Relaxed structures: P6/mmm ZrB2(11-20) on I4/mmm Dy2O2Te(101)

4 cells of ZrB2(11-20) on 3 of Dy2O2Te(101), with [0001] along [1-1-1]; the film is strained by +2.2% and −4.6% in the plane and +1.1% along its normal. The learned potential PET-MAD placed the film on the substrate, for up to three pairs of terminations. DFT then relaxed up to 6 Å on each side of the interface, with the rest of the substrate held and the rest of the film rigid, and the same atoms of each slab alone.

The interface (64 B, 36 Dy, 36 O, 18 Te and 32 Zr atoms), relaxed in r2SCAN+rVV10:
186
Lattice="1.9493 6.4844 0 -11.6956 0 0 0 0 48" pbc="T T F"
Dy -7.796 1.57 6.829
Dy -3.898 1.57 6.829
Dy 0.001 1.57 6.829
O -9.746 2.534 6.831
O -5.848 2.534 6.831
O -1.949 2.534 6.831
Te -7.799 5.728 7.806
Te -3.901 5.728 7.806
Te -0.002 5.728 7.806
O -7.797 2.271 8.804
O -3.898 2.271 8.804
O 0 2.271 8.804
Dy -9.746 3.317 8.998
Dy -5.848 3.317 8.998
Dy -1.95 3.317 8.998
Dy -7.797 0.646 10.346
Dy -3.898 0.646 10.346
Dy 0 0.646 10.346
O -9.746 1.734 10.618
O -5.847 1.734 10.618
O -1.949 1.734 10.618
Te -7.797 4.688 11.553
Te -3.898 4.688 11.553
Te 0 4.688 11.553
O -7.797 1.153 12.482
O -3.898 1.153 12.482
O 0 1.153 12.482
Dy -9.746 2.188 12.808
Dy -5.848 2.188 12.808
Dy -1.949 2.188 12.808
Dy -9.746 6.016 14.015
Dy -5.848 6.016 14.015
Dy -1.949 6.016 14.015
O -9.746 0.567 14.341
O -5.848 0.567 14.341
O -1.949 0.567 14.341
Te -7.797 3.516 15.271
Te -3.898 3.516 15.271
Te 0 3.516 15.271
O -9.746 6.465 16.2
O -5.848 6.465 16.2
O -1.949 6.465 16.2
Dy -9.746 1.016 16.527
Dy -5.848 1.016 16.527
Dy -1.949 1.016 16.527
Dy -9.746 4.844 17.733
Dy -5.848 4.844 17.733
Dy -1.949 4.844 17.733
O -7.797 5.879 18.059
O -3.898 5.879 18.059
O 0 5.879 18.059
Te -7.797 2.344 18.989
Te -3.898 2.344 18.989
Te 0 2.344 18.989
O -9.746 5.293 19.919
O -5.848 5.293 19.919
O -1.949 5.293 19.919
Dy -7.797 6.328 20.245
Dy -3.899 6.328 20.245
Dy 0 6.328 20.245
Dy -9.746 3.672 21.451
Dy -5.848 3.672 21.451
Dy -1.949 3.672 21.451
O -7.797 4.707 21.778
O -3.898 4.707 21.778
O 0 4.707 21.778
Te -3.866 1.2 22.613
Te -7.819 1.211 22.673
Te -0.001 1.12 22.968
O -2.008 4.124 23.607
O -9.715 4.243 23.63
O -5.823 4.146 23.685
Dy -0.073 5.178 23.878
Dy -7.718 5.258 23.895
Dy -3.894 5.232 23.976
Dy -9.636 2.632 25.142
Dy -2.036 2.55 25.226
O -0.037 3.496 25.294
Dy -5.885 2.812 25.596
O -3.879 3.679 25.6
O -7.781 3.858 25.562
Te -3.795 0.079 26.299
Te -7.743 0.34 26.556
O -9.814 3.336 27.103
Dy -0.009 4.217 27.325
O -1.821 3.047 27.422
O -5.889 3.651 27.738
Dy -8.136 4.432 27.732
Te -0.2 0.409 27.801
Dy -3.623 4.229 27.795
Zr -7.249 0.776 29.78
Zr -0.987 2.488 29.839
Zr -6.141 4.01 29.896
B -11.117 0.212 29.996
B -8.521 3.001 30.009
B -10.304 3.539 29.988
Zr 0.069 5.707 29.996
B -3.234 1.389 30.109
B -4.84 1.844 30.134
B -2.2 4.645 30.095
B -3.936 5.168 30.112
B -7.497 6.144 30.059
B -0.459 0.566 31.484
B -2.235 1.106 31.544
Zr -9.871 1.639 31.508
B -5.848 2.156 31.531
B -7.604 2.694 31.517
B 0.487 3.792 31.54
Zr -8.902 4.849 31.538
Zr -4.534 0.005 31.589
Zr -3.556 3.274 31.571
B -1.286 4.334 31.575
B -4.861 5.428 31.579
B -6.614 5.942 31.557
B -11.261 0.284 33.124
Zr -7.21 0.822 33.165
B -3.133 1.364 33.179
B -4.941 1.903 33.184
Zr -0.865 2.44 33.161
B -8.498 2.968 33.152
B -10.3 3.521 33.151
Zr -6.233 4.055 33.174
B -2.159 4.599 33.183
B -3.973 5.153 33.188
Zr 0.108 5.685 33.165
B -7.519 6.221 33.157
B -0.459 0.55 34.749
Zr -4.526 0.01 34.782
B -2.253 1.093 34.76
Zr -9.889 1.63 34.76
B -5.822 2.167 34.763
B -7.622 2.712 34.755
Zr -3.55 3.253 34.781
B 0.515 3.787 34.757
B -1.28 4.332 34.76
Zr -8.913 4.873 34.762
B -4.848 5.411 34.762
B -6.645 5.958 34.756
B -11.269 0.281 36.359
Zr -7.206 0.82 36.359
B -3.143 1.359 36.359
B -4.934 1.902 36.359
Zr -0.871 2.441 36.359
B -8.503 2.981 36.359
B -10.294 3.523 36.359
Zr -6.232 4.062 36.359
B -2.168 4.602 36.359
B -3.959 5.144 36.359
Zr 0.103 5.683 36.359
B -7.529 6.223 36.359
B -0.458 0.546 37.943
B -2.259 1.092 37.944
B -5.818 2.167 37.943
B -7.619 2.713 37.944
B 0.517 3.788 37.943
B -1.284 4.334 37.944
B -4.844 5.409 37.943
B -6.644 5.955 37.944
Zr -4.526 0.008 37.966
Zr -9.887 1.629 37.966
Zr -3.552 3.251 37.966
Zr -8.912 4.872 37.966
Zr -7.206 0.818 39.545
Zr -0.871 2.439 39.545
Zr -6.232 4.06 39.545
Zr 0.103 5.681 39.545
B -11.261 0.275 39.58
B -3.151 1.361 39.578
B -4.926 1.896 39.58
B -8.512 2.982 39.578
B -10.286 3.517 39.58
B -2.176 4.603 39.578
B -3.951 5.138 39.58
B -7.537 6.224 39.578
B -0.517 0.563 41.055
B -2.197 1.07 41.057
B -5.877 2.184 41.055
B -7.558 2.691 41.057
B 0.458 3.805 41.055
B -1.222 4.312 41.057
B -4.902 5.426 41.055
B -6.583 5.934 41.057
Zr -4.524 0.005 41.202
Zr -9.884 1.626 41.202
Zr -3.549 3.247 41.202
Zr -8.909 4.868 41.202

The strained slab of P6/mmm ZrB2(11-20) alone (64 B and 32 Zr atoms), relaxed in r2SCAN+rVV10:
96
Lattice="1.9493 6.4844 0 -11.6956 0 0 0 0 25.6" pbc="T T F"
Zr -7.213 0.802 7.128
Zr -0.878 2.423 7.128
Zr -6.238 4.045 7.128
Zr 0.097 5.666 7.128
B -11.226 0.246 7.288
B -3.201 1.359 7.288
B -4.89 1.867 7.288
B -8.561 2.98 7.288
B -10.251 3.488 7.288
B -2.226 4.601 7.288
B -3.916 5.109 7.288
B -7.587 6.222 7.288
B -0.482 0.535 8.773
B -2.249 1.07 8.774
Zr -9.893 1.613 8.796
B -5.842 2.156 8.773
B -7.61 2.691 8.774
Zr -3.558 3.234 8.796
B 0.493 3.777 8.774
B -1.274 4.312 8.774
Zr -8.919 4.855 8.796
B -4.867 5.399 8.773
B -6.635 5.933 8.774
Zr -2.584 6.476 8.796
B -11.286 0.267 10.403
Zr -7.213 0.803 10.406
B -3.14 1.339 10.403
B -4.951 1.888 10.403
Zr -0.878 2.424 10.406
B -8.501 2.96 10.403
B -10.311 3.509 10.403
Zr -6.238 4.045 10.406
B -2.165 4.581 10.403
B -3.976 5.13 10.403
Zr 0.097 5.666 10.406
B -7.526 6.202 10.403
B -0.465 0.531 11.998
B -2.265 1.075 11.998
Zr -9.893 1.613 12.011
B -5.825 2.152 11.998
B -7.626 2.696 11.998
Zr -3.558 3.234 12.011
B 0.509 3.773 11.998
B -1.291 4.317 11.998
Zr -8.919 4.856 12.011
B -4.851 5.394 11.998
B -6.651 5.938 11.998
Zr -2.584 6.477 12.011
B -11.276 0.264 13.597
Zr -7.213 0.803 13.596
B -3.15 1.342 13.597
B -4.941 1.885 13.597
Zr -0.878 2.424 13.596
B -8.51 2.963 13.597
B -10.301 3.506 13.597
Zr -6.239 4.045 13.596
B -2.175 4.585 13.597
B -3.966 5.127 13.597
Zr 0.096 5.666 13.596
B -7.536 6.206 13.597
B -0.465 0.529 15.181
B -2.266 1.075 15.182
Zr -9.894 1.613 15.203
B -5.825 2.15 15.181
B -7.626 2.696 15.182
Zr -3.559 3.234 15.203
B 0.51 3.771 15.181
B -1.291 4.317 15.182
Zr -8.919 4.855 15.203
B -4.851 5.392 15.181
B -6.651 5.938 15.182
Zr -2.584 6.476 15.203
B -11.268 0.258 16.817
Zr -7.213 0.801 16.783
B -3.158 1.343 16.816
B -4.933 1.879 16.817
Zr -0.878 2.422 16.783
B -8.519 2.965 16.816
B -10.293 3.5 16.817
Zr -6.239 4.043 16.783
B -2.183 4.586 16.816
B -3.958 5.121 16.817
Zr 0.096 5.664 16.783
B -7.544 6.207 16.816
B -0.524 0.546 18.292
B -2.204 1.053 18.295
B -5.884 2.167 18.292
B -7.565 2.674 18.295
B 0.451 3.788 18.292
B -1.23 4.295 18.295
B -4.909 5.409 18.292
B -6.59 5.917 18.295
Zr -9.891 1.609 18.44
Zr -3.556 3.23 18.44
Zr -8.916 4.851 18.44
Zr -2.581 6.472 18.44
